Relaxed surfaces of KCu2Se2 (I4/mmm)

Miller indices refer to the conventional cell with roughly a = 3.9 Å, c = 14.0 Å. A slab's termination, or an adsorbate's site, needn't be the most stable one. Unless it was free, the lattice is the bulk crystal's, which may come from another functional.

A (103) slab (10 Cu, 5 K and 10 Se atoms), relaxed in r2SCAN:
25
Lattice="3.9167 0 0 -1.9584 9.1267 0 0 0 29.0478" pbc="T T F"
Se 1.958 0.278 8.29
Cu 1.958 2.68 8.384
Se 0 3.927 8.599
K 1.958 6.684 8.558
Cu 0 1.376 9.206
Cu 1.958 0.188 10.744
Se 0 6.914 11.35
K 1.958 4.098 11.487
Se 0 1.277 11.74
Cu 1.958 8.049 12.289
Cu 0 6.762 13.78
Se 0 4.378 14.307
K 1.958 1.563 14.524
Se 1.958 7.874 14.741
Cu 1.958 5.489 15.268
Cu 0 4.203 16.759
Se 0 1.848 17.307
K 0 8.154 17.561
Se 1.958 5.338 17.698
Cu 1.958 2.937 18.304
Cu 0 1.749 19.842
Se 1.958 8.325 20.449
K 0 5.568 20.49
Cu 1.958 0.445 20.664
Se 1.958 2.847 20.758

A (102) slab (24 Cu, 12 K and 24 Se atoms), relaxed in r2SCAN:
60
Lattice="7.8335 0 0 0 16.015 0 0 0 25.8086" pbc="T T F"
K 1.958 6.91 7.791
Cu 1.958 3.118 8.417
Cu 5.875 3.133 8.394
Se 0.005 4.368 8.409
Se 3.911 4.368 8.409
Se 1.958 0.767 8.813
Se 5.875 0.774 8.803
Cu 3.92 2.038 9.495
Cu 7.83 2.038 9.495
K 3.921 14.225 9.58
K 7.829 14.225 9.58
Cu 0.002 10.311 10.032
Cu 3.915 10.311 10.032
Se 1.958 11.562 9.994
Se 5.875 11.558 10.004
Se 0.008 7.934 10.341
Se 3.908 7.934 10.341
Cu 5.875 9.161 11.049
K 5.875 5.241 11.062
Cu 1.958 9.17 11.07
Cu 5.875 1.121 11.243
K 1.958 5.134 11.195
Cu 1.958 1.122 11.252
Se 3.922 2.39 11.986
Se 7.828 2.39 11.986
Se 1.958 14.915 12.258
Se 5.875 14.925 12.271
Cu 0.007 8.174 12.807
Cu 3.91 8.174 12.807
K 3.92 12.183 12.904
K 7.83 12.183 12.904
Cu 0.007 0.177 13.002
Cu 3.91 0.177 13.002
Se 5.875 9.442 13.537
Se 1.958 9.452 13.551
Se 3.922 5.961 13.823
Se 7.828 5.961 13.823
K 1.958 3.217 14.614
Cu 1.958 7.23 14.557
Cu 5.875 7.231 14.566
K 5.875 3.111 14.747
Cu 1.958 15.197 14.739
Cu 5.875 15.205 14.759
Se 0.008 0.418 15.467
Se 3.908 0.418 15.467
Se 1.958 12.804 15.814
Se 5.875 12.808 15.804
Cu 0.002 14.056 15.777
Cu 3.915 14.056 15.777
K 3.921 10.141 16.229
K 7.829 10.141 16.229
Cu 3.92 6.313 16.313
Cu 7.83 6.313 16.313
Se 1.958 7.584 16.996
Se 5.875 7.578 17.006
Se 0.005 3.984 17.4
Se 3.911 3.984 17.4
Cu 1.958 5.234 17.392
Cu 5.875 5.219 17.414
K 1.958 1.441 18.017

A (102) slab (12 Cu, 6 K and 12 Se atoms), relaxed in r2SCAN:
30
Lattice="3.9167 0 0 0 16.015 0 0 0 25.5427" pbc="T T F"
Se 0 7.855 7.622
K 1.958 5.187 8.404
Cu 1.958 8.532 8.659
Cu 1.958 1.275 9.099
Se 0 2.531 9.109
Se 1.958 14.919 9.452
Cu 0 8.236 10.141
Cu 0 0.148 10.155
K 0 12.303 10.2
Se 1.958 9.517 10.87
Se 0 5.974 11.205
K 1.958 3.264 11.905
Cu 1.958 7.244 11.924
Cu 1.958 15.231 11.893
Se 0 0.484 12.654
Se 1.958 13.001 12.889
Cu 0 6.241 13.618
K 0 10.222 13.638
Cu 0 14.27 13.649
Se 1.958 7.512 14.338
Se 0 3.968 14.673
K 1.958 1.183 15.343
Cu 1.958 5.249 15.402
Cu 1.958 13.338 15.387
Se 0 14.582 16.091
Se 1.958 10.955 16.434
Cu 0 12.211 16.444
Cu 0 4.954 16.883
K 0 8.299 17.139
Se 1.958 5.63 17.921

A (101) slab (16 Cu, 8 K and 16 Se atoms), relaxed in r2SCAN:
40
Lattice="7.5133 0 0 2.0418 7.5627 0 0 0 30.6452" pbc="T T F"
K 0.033 0 7.908
Se 5.711 2.51 8.934
Se 6.732 6.303 8.911
Cu 5.073 4.719 9.249
Cu 4.045 0.935 9.279
Se 1.914 1.503 10.203
Se 2.943 5.299 10.187
Cu 3.775 3.042 10.552
Cu 4.806 6.813 10.573
K 7.583 4.041 11.368
K 6.5 0.275 11.567
Cu 2.771 1.274 12.496
Cu 3.795 5.067 12.482
Se 4.633 2.81 12.91
Se 5.665 6.582 12.923
Se 0.883 1.791 13.979
Se 1.906 5.57 13.972
Cu 2.759 3.311 14.364
Cu 3.783 7.093 14.369
K 6.506 4.326 15.294
K 5.458 0.558 15.351
Cu 1.691 1.572 16.281
Cu 2.71 5.353 16.277
Se 3.568 3.093 16.666
Se 4.587 6.876 16.674
Se 7.331 2.074 17.735
Se 8.34 5.865 17.722
Cu 1.679 3.61 18.149
Cu 2.698 7.379 18.163
K 5.464 4.609 19.078
K 4.381 0.843 19.277
Cu 0.676 1.842 20.093
Cu 1.686 5.634 20.072
Se 2.536 3.38 20.442
Se 3.55 7.147 20.458
Cu 6.891 0.165 21.396
Cu 7.919 3.949 21.366
Se 6.253 2.374 21.712
Se 7.273 6.144 21.734
K 4.418 4.883 22.737

A (001) slab (8 Cu, 4 K and 8 Se atoms), relaxed in r2SCAN:
20
Lattice="5.5391 0 0 0 5.5391 0 0 0 29.5284" pbc="T T F"
K 0 0 8.272
Se 2.77 0 9.795
Se 0 2.77 9.795
Cu 1.388 1.388 11.273
Cu 4.151 1.388 11.273
Cu 1.388 4.151 11.273
Cu 4.151 4.151 11.273
Se 2.77 2.77 12.746
Se 0 0 12.751
K 2.77 0 14.764
K 0 2.77 14.764
Se 0 0 16.782
Se 2.77 2.77 16.778
Cu 1.382 1.382 18.256
Cu 4.157 1.382 18.256
Cu 1.382 4.157 18.256
Cu 4.157 4.157 18.256
Se 2.77 0 19.733
Se 0 2.77 19.733
K 2.77 2.77 21.256

A (112) slab (12 Cu, 6 K and 12 Se atoms), relaxed in r2SCAN:
30
Lattice="5.5391 0 0 0 7.5133 0 0 0 29.9203" pbc="T T F"
Se 0 4.73 7.695
K 2.77 6.565 8.132
Se 0 1.11 9.043
Cu 1.242 3.233 8.954
Cu 4.297 3.233 8.954
Se 2.77 3.659 10.635
Cu 1.369 1.639 10.993
Cu 4.17 1.639 10.993
K 0 5.68 11.06
Se 2.77 7.346 11.808
Se 0 2.538 12.885
Cu 1.357 0.687 13.661
Cu 4.182 0.687 13.661
K 2.77 4.526 13.767
Se 0 6.32 14.46
Se 2.77 1.56 15.46
K 0 3.354 16.153
Cu 1.412 7.193 16.259
Cu 4.127 7.193 16.259
Se 2.77 5.342 17.035
Se 0 0.534 18.112
K 2.77 2.201 18.86
Cu 1.4 6.241 18.928
Cu 4.139 6.241 18.928
Se 0 4.221 19.286
Se 2.77 6.77 20.877
Cu 1.528 4.647 20.967
Cu 4.012 4.647 20.967
K 0 1.315 21.788
Se 2.77 3.15 22.225

A (101) slab (8 Cu, 4 K and 8 Se atoms), relaxed in r2SCAN:
20
Lattice="3.9167 0 0 -1.9584 7.2536 0 0 0 29.5556" pbc="T T F"
Se 1.958 1.323 7.65
Cu 0 2.222 8.508
K 1.958 6.161 8.959
Cu 1.958 2.301 10.007
Se 0 3.722 10.418
Se 1.958 0.335 11.563
Cu 0 1.76 11.939
K 1.958 5.129 12.876
Cu 1.958 1.242 13.805
Se 0 2.65 14.233
Se 0 6.569 15.322
Cu 0 0.724 15.75
K 1.958 4.091 16.679
Cu 1.958 0.206 17.616
Se 0 1.631 17.993
Se 0 5.497 19.138
Cu 1.958 6.918 19.549
K 1.958 3.058 20.597
Cu 0 6.997 21.048
Se 0 0.643 21.905

A (105) slab (24 Cu, 12 K and 24 Se atoms), relaxed in r2SCAN:
60
Lattice="7.8335 0 0 -1.9584 12.0274 0 0 0 29.2064" pbc="T T F"
K -0.001 0.42 7.965
Se 1.974 2.881 8.256
Se 5.859 2.882 8.256
Cu 1.972 5.146 8.977
Cu 5.861 5.147 8.979
Cu 0 3.676 9.427
Cu 3.917 3.65 9.446
Se 0 6.279 9.494
Se 3.916 6.3 9.519
K 1.957 8.906 10.144
K 5.877 8.838 10.258
Se -0.004 11.579 10.476
Se 3.92 11.579 10.476
Cu 1.961 2.047 10.561
Cu 5.871 2.047 10.561
Cu 0 0.413 11.69
Cu 3.917 0.406 11.677
Se 0 2.842 11.814
Se 3.916 2.831 11.822
K 1.958 5.646 12.34
K 5.874 5.628 12.351
Cu -0.001 10.872 12.833
Cu 3.918 10.872 12.834
Se 0.005 8.41 12.856
Se 3.911 8.41 12.857
Cu 1.958 9.293 14.027
Cu 5.875 9.287 14.025
Se 1.958 11.725 14.039
Se 5.875 11.722 14.046
K 1.955 2.465 14.601
K 5.878 2.458 14.605
Se 0 5.228 15.161
Se 3.917 5.225 15.168
Cu 0 7.663 15.181
Cu 3.917 7.657 15.179
Se 1.964 8.54 16.35
Cu 1.957 6.078 16.373
Cu 5.876 6.078 16.373
Se 5.87 8.54 16.351
K 0.001 11.322 16.855
K 3.917 11.304 16.867
Se 0 2.081 17.392
Se 3.917 2.091 17.385
Cu 0 4.509 17.516
Cu 3.917 4.517 17.53
Cu 1.962 2.876 18.645
Cu 5.872 2.875 18.645
Se 1.955 5.371 18.73
Se 5.879 5.371 18.731
K -0.002 8.112 18.948
K 3.918 8.044 19.062
Se 1.959 10.65 19.687
Se 5.875 10.671 19.712
Cu 0 1.247 19.78
Cu 3.917 1.272 19.76
Cu 0.014 11.803 20.228
Cu 3.904 11.804 20.229
Se 1.974 2.04 20.95
Se 5.86 2.041 20.951
K 0.001 4.502 21.242

A (111) slab (32 Cu, 16 K and 32 Se atoms), relaxed in r2SCAN:
80
Lattice="11.0782 0 0 -2.7696 14.2403 0 0 0 26.4267" pbc="T T F"
Se 8.307 1.69 7.649
Se 5.532 11.993 7.779
K -2.715 14.085 7.84
K 2.711 14.103 7.835
Se 0.007 12.142 7.871
Cu 7.018 3.346 8.47
Cu 9.6 3.342 8.471
Se 2.77 1.917 8.789
Se -0.042 4.9 9.312
Se 5.581 4.904 9.311
K 2.764 6.822 9.418
Cu 4.258 11.051 9.442
K 8.314 6.925 9.536
Cu -1.238 11.039 9.476
Cu 6.785 11.035 9.453
Cu 1.274 11.054 9.464
Se 5.511 9.037 10.034
Se 0.03 9.025 10.051
Cu 1.354 3.105 10.206
Cu 4.183 3.107 10.207
K 5.54 14.15 10.668
Cu 6.607 3.556 10.969
Cu 10.011 3.554 10.971
Se 2.788 11.883 11.017
Se 8.291 11.851 10.999
K -0.004 13.839 11.048
Se -0.024 1.483 11.529
Se 5.563 1.486 11.528
Cu -1.374 9.948 11.819
Cu 6.916 9.938 11.813
Cu 1.384 9.986 11.831
Cu 4.153 9.975 11.825
Se 2.769 4.295 12.033
Se 8.309 4.414 12.32
K 0.089 6.376 12.435
K 5.448 6.372 12.424
Se 2.764 8.322 12.892
Se 8.315 8.292 12.876
Cu 1.384 2.698 13.142
Cu 4.155 2.697 13.143
Cu 6.923 2.537 13.284
Cu 9.695 2.537 13.285
Se 5.545 11.154 13.535
Se -0.006 11.184 13.55
K 2.861 13.103 14.003
K 8.219 13.1 13.992
Se 2.77 0.821 14.107
Se 8.309 0.94 14.394
Cu -1.396 9.527 14.608
Cu 1.393 9.537 14.613
Cu 4.156 9.5 14.602
Cu 6.924 9.489 14.596
Se 5.516 3.749 14.899
Se 0.024 3.752 14.898
K 8.313 5.637 15.379
Se 0.017 7.624 15.428
Se 5.521 7.592 15.41
Cu 1.068 1.681 15.455
Cu 4.471 1.679 15.457
K 2.769 5.325 15.758
Cu 6.895 2.128 16.22
Cu 9.724 2.13 16.22
Se 2.797 10.438 16.392
Se 8.278 10.45 16.375
K -0.005 12.551 16.891
Cu -1.531 8.436 16.951
Cu 1.523 8.44 16.974
Cu 4.05 8.425 16.985
Cu 7.035 8.421 16.963
K 5.545 12.653 17.009
Se 0.042 0.335 17.115
Se 5.497 0.331 17.115
Se 8.309 3.318 17.638
Cu 1.478 1.893 17.956
Cu 4.06 1.888 17.956
K -0.055 5.39 18.587
K 5.597 5.372 18.592
Se 8.302 7.333 18.556
Se 2.777 7.482 18.648
Se 2.771 3.545 18.778
